Relaxed crystal structures

Cr2MnCoP2 (Pmc21), relaxed in r2SCAN:
{"group": "Pmc2_1", "cell": {"a": 3.583, "b": 6.606, "c": 5.888}, "sites": [["Cr", "2a", 0, 0.9238, 0.021], ["Cr", "2b", 0.5, 0.5766, 0.9731], ["Mn", "2a", 0, 0.3083, 0.1361], ["Co", "2b", 0.5, 0.1832, 0.8481], ["P", "2a", 0, 0.6204, 0.2699], ["P", "2b", 0.5, 0.8712, 0.7211]]}

CrOsP (Pnma), relaxed in r2SCAN:
{"group": "Pnma", "cell": {"a": 6.208, "b": 3.812, "c": 6.882}, "sites": [["Cr", "4c", 0.0267, 0.25, 0.1742], ["Os", "4c", 0.1495, 0.25, 0.5637], ["P", "4c", 0.274, 0.25, 0.8777]]}

Mn5P2Te2 (P-3m1), relaxed in HSE06:
{"group": "P-3m1", "cell": {"a": 4.089, "c": 12.908}, "sites": [["Mn", "2d", "1/3", "2/3", 0.9316], ["Mn", "2c", 0, 0, 0.2357], ["Mn", "1b", 0, 0, 0.5], ["P", "2d", "1/3", "2/3", 0.127], ["Te", "2d", "1/3", "2/3", 0.6303]]}

Cr2MnCoP2 (P21/m), relaxed in r2SCAN:
{"group": "P2_1/m", "cell": {"a": 5.955, "b": 3.499, "c": 6.762, "beta": 90.65}, "sites": [["Cr", "2e", 0.0241, 0.25, 0.1675], ["Cr", "2e", 0.5379, 0.25, 0.3341], ["Mn", "2e", 0.1399, 0.25, 0.5591], ["Co", "2e", 0.6462, 0.25, 0.9386], ["P", "2e", 0.2766, 0.25, 0.8748], ["P", "2e", 0.7594, 0.25, 0.6391]]}
